Relaxed structures from a DFT study of S substituting for Ni at the metastable form of the coincidence interface of Si-terminated NiSi2(111) with N-terminated TiN(111)

They can include metastable forms and reference structures, such as a clean host or a free molecule. Learned potentials proposed many of the starting structures, and made any amorphous part.

A periodic cell (N48Ni35SSi72Ti36), relaxed in r2SCAN with the first 45 atoms held:
192
Lattice="9.52 3.2978 0 -7.616 6.5957 0 -0.0978 -0.2688 24.8727" pbc="T T T"
Ti 0.23 1.734 19.207
Ti 2.212 3.739 19.192
Ti -0.53 4.455 19.18
Ti 3.134 1.023 19.334
Ti -2.58 2.3 19.33
Ti -3.425 4.989 19.309
Ti -6.394 5.539 19.324
Ti 4.136 5.991 19.331
Ti 1.374 6.605 19.339
Ti 7.956 2.834 19.395
Ti 5.018 3.283 19.395
Ti -1.523 7.114 19.366
N 4.733 1.567 20.428
N 1.815 2.122 20.371
N -0.968 2.896 20.363
N 6.617 3.94 20.432
N 1.079 4.915 20.362
N 0.097 7.712 20.428
N 0.018 0.171 20.532
N 3.673 4.339 20.528
N -1.768 5.422 20.497
N -3.869 3.402 20.581
N -4.79 5.954 20.581
N 2.978 7.175 20.591
Si -5.063 4.414 21.464
Si 0.92 1.249 21.676
Si -1.271 4.122 21.666
Si 2.285 4.577 21.665
Si 6.45 4.294 22.107
Si 0.495 7.688 22.103
Si -3.096 7.839 22.106
Ni -3.22 3.271 22.644
Ni -4.995 6.576 22.648
Ni 2.54 6.683 22.647
Ni 0.652 3.313 22.863
Ni 8.339 3.252 22.881
Ni 4.474 3.402 22.885
Ni -1.339 6.583 22.905
Si -1.232 2.18 23.397
Si 2.574 2.246 23.407
Si 0.606 5.511 23.41
Si 6.363 2.216 23.459
Si -3.17 5.428 23.485
Si 4.391 5.565 23.486
Si 2.633 8.836 23.491
Si -3.08 3.533 0.07
Si -4.919 6.813 0.077
Si 2.677 6.883 0.073
Si 0.775 3.537 0.195
Si 8.441 3.54 0.209
Si 4.547 3.582 0.212
Si -1.159 6.79 0.225
Ni -1.173 2.447 0.906
Ni 2.69 2.387 0.927
Ni 6.487 2.439 0.913
Ni 0.812 5.765 0.916
Ni -3.065 5.691 0.97
Ni 4.555 5.771 0.973
Ni 2.717 9.03 0.982
Si 0.761 1.343 1.673
Si -1.114 4.633 1.655
Si 2.674 4.611 1.674
Si 6.469 4.64 1.681
Si -3.025 7.904 1.69
Si 0.788 7.938 1.701
Si -4.942 4.627 1.751
Si -1.133 2.401 3.225
Si 2.699 2.377 3.245
Si 6.502 2.403 3.246
Si 0.805 5.708 3.233
Si -3.04 5.682 3.264
Si 4.585 5.712 3.269
Si 2.696 8.988 3.281
Ni 0.766 1.304 3.997
Ni -1.096 4.602 3.952
Ni 2.692 4.564 3.995
Ni 6.499 4.596 4.008
Ni -3 7.878 4.016
Ni 0.782 7.888 4.042
Ni -4.934 4.591 4.08
Si -2.996 3.501 4.766
Si 0.781 3.49 4.777
Si 4.608 3.482 4.78
Si 8.399 3.49 4.801
Si -4.931 6.803 4.785
Si -1.112 6.765 4.813
Si 2.687 6.758 4.809
Si 0.774 1.271 6.345
Si 2.711 4.539 6.337
Si -1.078 4.571 6.291
Si 6.526 4.572 6.346
Si -2.996 7.873 6.347
Si -4.934 4.573 6.384
Si 0.792 7.842 6.382
Ni -2.969 3.506 7.035
Ni 0.785 3.468 7.073
Ni 4.632 3.477 7.07
Ni 8.403 3.453 7.107
Ni -1.115 6.721 7.132
Ni 2.696 6.704 7.108
Ni -4.937 6.808 7.069
Si 2.742 2.433 7.911
Si 6.507 2.362 7.92
Si 4.644 5.634 7.894
Si 2.69 8.927 7.863
Si -1.062 2.305 7.951
Si 0.828 5.624 7.972
Si -3.094 5.707 7.976
Si -2.862 3.47 9.273
Si 0.899 3.318 9.433
Si -1.057 6.659 9.431
Si -4.936 6.872 9.404
Si 2.756 6.503 9.547
Si 8.441 3.236 9.582
Si 4.72 3.457 9.558
Ni 2.793 8.694 10.099
Ni 0.774 1.191 10.221
Ni -1.347 2.122 10.242
Ni 2.882 2.427 10.207
Ni 4.893 5.648 10.181
Ni -1.095 8.752 10.174
Ni 0.869 5.468 10.259
Si -4.59 4.649 10.389
S -1.334 4.754 10.551
Si 6.554 4.169 11.32
Si 0.592 7.626 11.264
Si -2.965 8.094 11.391
Si -3.288 5.823 11.947
Si 2.195 3.905 12.126
Si 0.215 1.709 12.234
Si -6.304 5.56 12.244
Si 4.255 6.064 12.255
N 1.78 2.348 13.039
N 3.667 4.533 13.021
N 3.045 7.229 13.036
N 0.15 7.694 13.003
N 0.178 0.087 13.09
N 6.647 3.899 13.075
N 1.046 4.906 13.14
N -4.775 6.049 13.095
N 4.724 1.72 13.158
N -0.892 2.668 13.194
N -3.909 3.258 13.247
N -2.071 5.515 13.186
Ti -0.324 6.046 14.081
Ti 6.37 2.189 14.175
Ti -2.237 3.787 14.184
Ti 3.516 2.775 14.338
Ti 1.66 0.652 14.44
Ti -1.332 1.062 14.35
Ti 0.588 3.375 14.397
Ti 5.422 4.893 14.378
Ti 2.506 5.565 14.419
Ti -3.164 6.673 14.437
Ti 1.566 8.268 14.355
Ti -5.033 4.432 14.49
N -0.666 4.446 15.509
N 1.24 6.646 15.539
N -1.545 7.166 15.516
N 3.209 1.142 15.617
N 0.311 1.67 15.583
N -2.553 2.197 15.555
N 7.919 2.751 15.554
N 5.088 3.277 15.57
N 2.233 3.884 15.57
N -3.456 4.955 15.6
N -6.341 5.547 15.596
N 4.121 6.056 15.617
Ti 0.02 0.004 16.814
Ti 4.765 1.664 16.83
Ti 1.933 2.22 16.798
Ti -0.971 2.75 16.778
Ti -3.821 3.297 16.829
Ti 6.656 3.848 16.839
Ti 3.809 4.442 16.83
Ti 0.954 5.002 16.772
Ti -1.898 5.502 16.772
Ti -4.75 6.064 16.849
Ti 2.871 7.2 16.846
Ti 0.016 7.726 16.801
N 1.575 0.563 18.042
N -1.319 1.119 18.05
N 0.631 3.322 17.96
N -2.215 3.881 18.023
N 2.561 5.515 18.035
N -0.283 6.107 18.039
N 6.355 2.208 18.12
N 3.521 2.72 18.059
N -5.068 4.417 18.082
N 5.39 4.935 18.082
N -3.138 6.609 18.073
N 1.577 8.282 18.083

A periodic cell (N48Ni35SSi72Ti36), relaxed in r2SCAN with the first 45 atoms held:
192
Lattice="9.52 3.2978 0 -7.616 6.5957 0 -0.0978 -0.2688 24.8727" pbc="T T T"
Ti 0.23 1.734 19.207
Ti 2.212 3.739 19.192
Ti -0.53 4.455 19.18
Ti 3.134 1.023 19.334
Ti -2.58 2.3 19.33
Ti -3.425 4.989 19.309
Ti -6.394 5.539 19.324
Ti 4.136 5.991 19.331
Ti 1.374 6.605 19.339
Ti 7.956 2.834 19.395
Ti 5.018 3.283 19.395
Ti -1.523 7.114 19.366
N 4.733 1.567 20.428
N 1.815 2.122 20.371
N -0.968 2.896 20.363
N 6.617 3.94 20.432
N 1.079 4.915 20.362
N 0.097 7.712 20.428
N 0.018 0.171 20.532
N 3.673 4.339 20.528
N -1.768 5.422 20.497
N -3.869 3.402 20.581
N -4.79 5.954 20.581
N 2.978 7.175 20.591
Si -5.063 4.414 21.464
Si 0.92 1.249 21.676
Si -1.271 4.122 21.666
Si 2.285 4.577 21.665
Si 6.45 4.294 22.107
Si 0.495 7.688 22.103
Si -3.096 7.839 22.106
Ni -3.22 3.271 22.644
Ni -4.995 6.576 22.648
Ni 2.54 6.683 22.647
Ni 0.652 3.313 22.863
Ni 8.339 3.252 22.881
Ni 4.474 3.402 22.885
Ni -1.339 6.583 22.905
Si -1.232 2.18 23.397
Si 2.574 2.246 23.407
Si 0.606 5.511 23.41
Si 6.363 2.216 23.459
Si -3.17 5.428 23.485
Si 4.391 5.565 23.486
Si 2.633 8.836 23.491
Si -3.1 3.606 0.07
Si -4.937 6.891 0.07
Si 2.656 6.958 0.074
Si 0.752 3.633 0.196
Si 8.421 3.635 0.209
Si 4.522 3.674 0.213
Si -1.185 6.882 0.224
Ni 2.661 2.479 0.925
Ni 6.461 2.541 0.908
Ni -1.192 2.553 0.917
Ni 0.775 5.867 0.923
Ni -3.087 5.784 0.969
Ni 4.529 5.872 0.971
Ni 2.7 9.13 0.974
Si 0.732 1.445 1.68
Si -1.144 4.745 1.68
Si 2.641 4.718 1.659
Si 6.442 4.751 1.678
Si -3.053 8.008 1.68
Si 0.765 8.055 1.69
Si -4.966 4.737 1.754
Si 2.644 2.545 3.239
Si -1.176 2.591 3.24
Si 6.458 2.582 3.237
Si 0.75 5.892 3.24
Si -3.085 5.855 3.265
Si 4.537 5.887 3.266
Si 2.666 9.163 3.27
Ni 0.712 1.479 4.006
Ni 2.63 4.745 3.969
Ni -1.152 4.809 4.009
Ni 6.45 4.787 4.001
Ni -3.048 8.062 4.004
Ni 0.747 8.095 4.016
Ni -4.971 4.773 4.092
Si 4.543 3.679 4.738
Si -3.049 3.688 4.798
Si 0.729 3.678 4.78
Si 8.337 3.694 4.817
Si 2.636 6.947 4.777
Si -4.978 6.996 4.779
Si -1.146 7.006 4.813
Si 4.551 1.53 6.335
Si 2.618 4.776 6.319
Si 6.431 4.833 6.336
Si -1.154 4.863 6.349
Si 0.759 8.121 6.345
Si 0.71 1.517 6.354
Si -4.976 4.801 6.396
Ni 4.524 3.722 7
Ni -3.037 3.748 7.096
Ni 0.698 3.711 7.073
Ni -4.989 7.047 7.064
Ni 2.628 6.951 7.057
Ni -1.128 7.079 7.142
Ni 8.299 3.74 7.15
Si -6.876 5.878 7.777
Si -3.065 5.967 7.836
Si 2.646 2.676 7.906
Si 6.375 2.682 7.939
Si 0.74 5.874 7.941
Si 4.569 5.874 7.866
Si -1.152 2.668 7.97
Si 8.46 3.851 9.439
Si 2.732 6.711 9.449
Si 0.748 3.664 9.507
Si -2.871 3.862 9.472
Si -4.931 7.148 9.451
Si -1.064 7.123 9.488
Si 4.947 3.559 9.693
Ni 2.709 8.956 9.995
Ni 4.847 5.828 10.12
Ni -3.016 6.134 10.086
Ni 0.835 1.474 10.224
Ni 2.838 2.862 10.163
Ni 0.689 5.799 10.194
Ni -1.252 2.643 10.354
Si -4.82 4.785 10.513
S 0.429 8.617 10.526
Si 4.449 1.571 11.21
Si 6.593 4.524 11.301
Si -1.349 5.059 11.282
Si 2.318 3.783 12.162
Si -6.276 5.617 12.228
Si 4.27 6.059 12.212
Si 1.166 6.519 12.207
Si 0.247 1.718 12.265
N 2.835 7.169 12.846
N 4.726 1.634 12.945
N 6.652 3.911 12.986
N 3.714 4.53 13.05
N -1.783 5.365 13.002
N 0.143 0.074 13.071
N 1.797 2.321 13.111
N 1.156 4.944 13.089
N -0.857 2.659 13.234
N -3.957 3.263 13.244
N -4.897 6.009 13.216
N 0.159 7.556 13.186
Ti 6.374 2.134 14.103
Ti -3.175 6.567 14.113
Ti -2.252 3.788 14.173
Ti -1.363 1.057 14.331
Ti 3.564 2.688 14.327
Ti 5.43 4.857 14.342
Ti -0.376 6.002 14.34
Ti 0.599 3.347 14.439
Ti 1.541 8.3 14.43
Ti 1.643 0.62 14.465
Ti -5.039 4.428 14.484
Ti 2.561 5.486 14.53
N 3.248 1.079 15.55
N 5.1 3.242 15.531
N -3.464 4.937 15.529
N -1.587 7.14 15.474
N 0.304 1.66 15.594
N -2.557 2.183 15.551
N 7.904 2.74 15.56
N 2.262 3.836 15.587
N -0.667 4.4 15.561
N -6.354 5.52 15.622
N 4.14 6.035 15.638
N 1.281 6.627 15.602
Ti -1.928 5.484 16.747
Ti 0.017 0.003 16.833
Ti 4.778 1.618 16.788
Ti 1.945 2.218 16.803
Ti -0.967 2.745 16.778
Ti -3.823 3.265 16.814
Ti 6.658 3.819 16.82
Ti 3.823 4.408 16.839
Ti 0.97 4.976 16.819
Ti -4.733 6.053 16.81
Ti 0.031 7.714 16.825
Ti 2.874 7.186 16.883
N 1.586 0.554 18.038
N 0.634 3.303 17.97
N -2.226 3.877 18.02
N 2.571 5.499 18.044
N -0.292 6.094 18.036
N -1.326 1.113 18.051
N 6.352 2.197 18.117
N 3.538 2.693 18.051
N -5.057 4.411 18.08
N 5.4 4.924 18.085
N -3.133 6.598 18.066
N 1.578 8.281 18.094

A periodic cell (N48Ni36Si72Ti36), relaxed in r2SCAN with the first 45 atoms held:
192
Lattice="9.52 3.2978 0 -7.616 6.5957 0 -0.0978 -0.2688 24.8727" pbc="T T T"
Ti 0.23 1.734 19.207
Ti 2.212 3.739 19.192
Ti -0.53 4.455 19.18
Ti 3.134 1.023 19.334
Ti -2.58 2.3 19.33
Ti -3.425 4.989 19.309
Ti -6.394 5.539 19.324
Ti 4.136 5.991 19.331
Ti 1.374 6.605 19.339
Ti 7.956 2.834 19.395
Ti 5.018 3.283 19.395
Ti -1.523 7.114 19.366
N 4.733 1.567 20.428
N 1.815 2.122 20.371
N -0.968 2.896 20.363
N 6.617 3.94 20.432
N 1.079 4.915 20.362
N 0.097 7.712 20.428
N 0.018 0.171 20.532
N 3.673 4.339 20.528
N -1.768 5.422 20.497
N -3.869 3.402 20.581
N -4.79 5.954 20.581
N 2.978 7.175 20.591
Si -5.063 4.414 21.464
Si 0.92 1.249 21.676
Si -1.271 4.122 21.666
Si 2.285 4.577 21.665
Si 6.45 4.294 22.107
Si 0.495 7.688 22.103
Si -3.096 7.839 22.106
Ni -3.22 3.271 22.644
Ni -4.995 6.576 22.648
Ni 2.54 6.683 22.647
Ni 0.652 3.313 22.863
Ni 8.339 3.252 22.881
Ni 4.474 3.402 22.885
Ni -1.339 6.583 22.905
Si -1.232 2.18 23.397
Si 2.574 2.246 23.407
Si 0.606 5.511 23.41
Si 6.363 2.216 23.459
Si -3.17 5.428 23.485
Si 4.391 5.565 23.486
Si 2.633 8.836 23.491
Si -3.079 3.636 0.074
Si -4.92 6.926 0.072
Si 2.68 6.993 0.08
Si 0.771 3.678 0.196
Si 4.538 3.712 0.215
Si 8.442 3.671 0.208
Si -1.159 6.924 0.226
Ni 2.671 2.526 0.929
Ni -1.167 2.591 0.916
Ni 6.48 2.588 0.908
Ni 0.802 5.914 0.934
Ni -3.06 5.828 0.968
Ni -6.796 5.875 0.979
Ni 4.556 5.911 0.978
Si 0.753 1.49 1.693
Si -1.117 4.787 1.674
Si 2.669 4.765 1.671
Si 6.471 4.798 1.688
Si -3.034 8.06 1.671
Si 0.787 8.108 1.69
Si -4.938 4.784 1.755
Si 2.672 2.622 3.248
Si -1.131 2.66 3.243
Si 6.494 2.662 3.24
Si -6.812 5.939 3.278
Si -3.039 5.934 3.265
Si 0.795 5.97 3.254
Si 4.588 5.959 3.279
Ni 0.746 1.552 4.03
Ni 4.598 1.556 3.98
Ni 2.686 4.826 3.988
Ni -1.105 4.877 3.993
Ni 6.504 4.867 4.016
Ni 0.78 8.187 4.013
Ni -4.918 4.853 4.088
Si -2.994 3.771 4.808
Si 0.778 3.761 4.787
Si 4.605 3.76 4.768
Si 2.671 7.048 4.768
Si -4.928 7.081 4.782
Si -1.116 7.085 4.78
Si 8.379 3.777 4.867
Si 4.613 1.643 6.323
Si -1.092 4.934 6.341
Si 2.698 4.891 6.34
Si 0.755 1.615 6.392
Si -4.908 4.912 6.395
Si 6.524 4.933 6.371
Si 0.776 8.242 6.364
Ni 4.631 3.833 7.039
Ni 2.665 7.083 7.033
Ni -2.962 3.838 7.099
Ni 0.783 3.819 7.075
Ni -1.111 7.149 7.057
Ni -4.916 7.157 7.051
Ni 8.364 3.832 7.229
Si -6.802 5.985 7.824
Si 4.599 6.018 7.833
Si 2.736 2.8 7.903
Si 0.759 6.019 7.89
Si -2.995 6.071 7.858
Si -1.061 2.747 8.036
Si 6.465 2.772 8.083
Si 2.577 7.086 9.432
Si -4.922 7.327 9.427
Si 0.923 3.914 9.502
Si -2.894 3.967 9.471
Si -1.097 7.378 9.497
Si 8.477 3.924 9.675
Si 4.849 3.985 9.655
Ni -6.666 5.946 10.036
Ni 4.644 6.226 10.029
Ni 0.617 6.041 10.134
Ni -2.98 6.357 10.084
Ni 0.826 1.737 10.22
Ni 2.927 2.941 10.153
Ni -1.091 3.037 10.318
Ni 0.631 8.43 10.507
Si -4.705 5.077 10.566
Si 4.603 1.751 11.266
Si 6.648 3.227 11.348
Si -1.42 5.198 11.273
Si 2.322 3.769 12.143
Si -6.377 5.611 12.23
Si 4.276 6.034 12.161
Si 1.15 6.585 12.176
Si 0.251 1.728 12.256
N 2.826 7.175 12.856
N 4.691 1.623 13.04
N 6.671 3.754 13.042
N 3.725 4.516 13.023
N 1.159 4.96 13.018
N -1.813 5.386 13.013
N 0.115 0.093 13.088
N 1.797 2.32 13.105
N -0.884 2.648 13.197
N -4.924 5.973 13.19
N 5.563 6.516 13.214
N 0.147 7.583 13.194
Ti -2.257 3.756 14.141
Ti -3.199 6.541 14.114
Ti 6.377 2.086 14.214
Ti -1.356 1.037 14.329
Ti 3.551 2.681 14.341
Ti 5.445 4.817 14.297
Ti -0.373 5.994 14.327
Ti 0.591 3.348 14.421
Ti 1.641 0.608 14.452
Ti -5.048 4.403 14.452
Ti 2.558 5.485 14.495
Ti 1.549 8.28 14.457
N -2.563 2.17 15.535
N 5.089 3.24 15.549
N -0.675 4.39 15.548
N -3.473 4.92 15.515
N -1.597 7.107 15.503
N 3.237 1.069 15.556
N 0.305 1.657 15.582
N 7.904 2.731 15.583
N 2.249 3.837 15.576
N -6.346 5.509 15.62
N 4.137 6.019 15.62
N 1.278 6.612 15.6
Ti -1.931 5.472 16.737
Ti 0.012 -0.003 16.832
Ti 4.768 1.608 16.801
Ti 1.937 2.213 16.8
Ti -0.974 2.738 16.768
Ti -3.826 3.254 16.799
Ti 6.652 3.819 16.826
Ti 3.816 4.404 16.832
Ti 0.967 4.97 16.806
Ti -4.741 6.04 16.808
Ti 0.032 7.701 16.838
Ti 2.871 7.177 16.876
N 1.586 0.551 18.035
N 0.629 3.302 17.965
N -2.23 3.868 18.016
N 2.567 5.495 18.04
N -0.295 6.086 18.036
N -1.326 1.113 18.05
N 6.351 2.192 18.119
N 3.532 2.692 18.05
N -5.059 4.404 18.074
N 5.394 4.921 18.083
N -3.137 6.588 18.066
N 1.579 8.277 18.094

A slab (N48Ni35SSi72Ti36), relaxed in r2SCAN with the first 45 atoms held:
192
Lattice="9.52 3.2978 0 -7.616 6.5957 0 0 0 37.06" pbc="T T F"
Ti 0.23 1.734 12.432
Ti 2.212 3.739 12.417
Ti -0.53 4.455 12.404
Ti -3.425 4.989 12.533
Ti -6.394 5.539 12.548
Ti -2.58 2.3 12.554
Ti 7.956 2.834 12.62
Ti 5.018 3.283 12.619
Ti 4.136 5.991 12.556
Ti 1.374 6.605 12.563
Ti -1.523 7.114 12.591
Ti -4.482 7.619 12.559
N 1.815 2.122 13.595
N -0.968 2.896 13.588
N 1.079 4.915 13.586
N 6.617 3.94 13.657
N -1.768 5.422 13.721
N 0.097 7.712 13.653
N -2.883 8.163 13.653
N 0.018 0.171 13.757
N -3.869 3.402 13.806
N 3.673 4.339 13.753
N -4.79 5.954 13.805
N 2.978 7.175 13.816
Si -5.063 4.414 14.689
Si 0.92 1.249 14.901
Si -1.271 4.122 14.89
Si 2.285 4.577 14.89
Si 6.45 4.294 15.331
Si 0.495 7.688 15.328
Si -3.096 7.839 15.33
Ni -3.22 3.271 15.869
Ni -4.995 6.576 15.873
Ni 2.54 6.683 15.871
Ni 0.652 3.313 16.087
Ni 8.339 3.252 16.106
Ni 4.474 3.402 16.109
Ni -1.339 6.583 16.13
Si -1.232 2.18 16.622
Si 2.574 2.246 16.631
Si 0.606 5.511 16.635
Si 6.363 2.216 16.683
Si -3.17 5.428 16.709
Si 4.391 5.565 16.71
Si 2.633 8.836 16.715
N 0.004 0.007 6.516
N 4.776 1.659 6.526
N 1.918 2.204 6.501
N -0.951 2.757 6.5
N -3.806 3.308 6.519
N 6.666 3.854 6.528
N 3.822 4.407 6.516
N 0.964 4.966 6.5
N -1.897 5.514 6.512
N -4.75 6.053 6.518
N 2.866 7.162 6.52
N 0.007 7.716 6.527
Ti 1.592 0.561 7.323
Ti -1.262 1.108 7.331
Ti 3.501 2.761 7.33
Ti 0.643 3.31 7.298
Ti -2.212 3.861 7.318
Ti -5.069 4.409 7.335
Ti 5.408 4.957 7.342
Ti 2.549 5.506 7.323
Ti -0.311 6.06 7.326
Ti -3.167 6.612 7.337
Ti 1.592 8.253 7.343
Ti 6.355 2.21 7.362
N 0.315 1.655 8.839
N 2.24 3.852 8.839
N -0.625 4.42 8.835
N -2.549 2.211 8.867
N 7.933 2.769 8.886
N 5.084 3.298 8.886
N -3.481 4.96 8.879
N -6.343 5.509 8.884
N 4.133 6.053 8.883
N 1.288 6.622 8.866
N -1.567 7.162 8.881
N -4.426 7.69 8.865
Ti 0.004 0.01 10.014
Ti 1.914 2.192 9.978
Ti -0.959 2.765 9.974
Ti -3.813 3.312 10.035
Ti 3.82 4.407 10.013
Ti 0.976 4.97 9.973
Ti -1.896 5.514 9.998
Ti -4.751 6.046 10.036
Ti 2.873 7.166 10.043
Ti 6.653 3.863 10.066
Ti 0.024 7.722 10.061
Ti -2.845 8.24 10.06
N 1.581 0.55 11.249
N 0.642 3.308 11.178
N -2.215 3.877 11.239
N 2.562 5.499 11.249
N 6.355 2.213 11.346
N 3.509 2.708 11.268
N -5.07 4.408 11.297
N 8.212 4.426 11.269
N 5.385 4.946 11.3
N -0.269 6.092 11.258
N -3.146 6.6 11.29
N 1.592 8.277 11.3
Si -3.198 3.298 18.179
Si -5.034 6.58 18.179
Si 2.561 6.651 18.177
Si 0.656 3.316 18.3
Si 8.322 3.32 18.314
Si 4.425 3.357 18.317
Si -1.278 6.562 18.329
Ni -1.289 2.233 19.025
Ni 2.565 2.165 19.034
Ni 6.362 2.216 19.015
Ni 0.685 5.546 19.034
Ni -3.186 5.466 19.078
Ni 4.425 5.55 19.08
Ni 2.596 8.811 19.089
Si 0.639 1.124 19.796
Si -1.239 4.421 19.789
Si 2.545 4.393 19.791
Si 6.344 4.425 19.783
Si -3.152 7.685 19.8
Si 0.663 7.726 19.811
Si -5.066 4.41 19.865
Si -1.258 2.23 21.357
Si 2.562 2.186 21.363
Si 6.363 2.22 21.356
Si -3.176 5.494 21.383
Si 0.665 5.532 21.36
Si 4.445 5.523 21.383
Si 2.567 8.803 21.396
Ni 0.638 1.117 22.135
Ni -1.238 4.445 22.112
Ni 2.542 4.379 22.122
Ni 6.361 4.426 22.102
Ni -3.141 7.696 22.137
Ni -5.068 4.403 22.206
Ni 0.64 7.728 22.156
Si -3.131 3.322 22.912
Si 0.624 3.312 22.925
Si 4.473 3.308 22.883
Si 8.249 3.331 22.93
Si -5.06 6.618 22.92
Si 2.534 6.588 22.906
Si -1.249 6.618 22.963
Si 0.642 1.112 24.489
Si -5.067 4.404 24.515
Si -1.254 4.449 24.48
Si 2.532 4.377 24.467
Si 6.381 4.42 24.452
Si -3.138 7.704 24.486
Si 0.634 7.714 24.506
Ni -3.124 3.325 25.198
Ni 0.598 3.304 25.236
Ni 4.483 3.311 25.163
Ni 8.251 3.331 25.248
Ni -5.043 6.612 25.224
Ni 2.52 6.557 25.194
Ni -1.252 6.634 25.305
Si 2.572 2.233 25.94
Si 2.55 8.779 25.936
Si 4.469 5.511 25.957
Si 6.371 2.24 26.113
Si -3.167 5.521 26.095
Si 0.638 5.487 26.115
Si -1.26 2.204 26.241
Si -3.085 3.316 27.54
Si 0.591 3.23 27.632
Si 4.477 3.329 27.55
Si 2.555 6.548 27.582
Si 8.356 3.36 27.686
Si -5.079 6.651 27.678
Si -1.231 6.684 27.75
Ni 2.585 2.294 28.144
Ni 2.587 8.709 28.131
Ni 4.545 5.548 28.187
Ni 6.402 2.346 28.426
Ni -3.137 5.497 28.395
Ni 0.659 5.458 28.419
Si -1.263 4.218 29.006
Ni 0.487 1.184 29.061
Si 0.705 7.729 29.207
Si -3.195 7.774 29.207
Si -5.086 4.441 29.311
Si 2.614 4.428 29.309
Si 6.297 4.478 29.366
S -1.262 2.21 30.113
Si 2.413 2.026 30.405
Si 2.499 9.042 30.392
Si 4.421 5.517 30.566
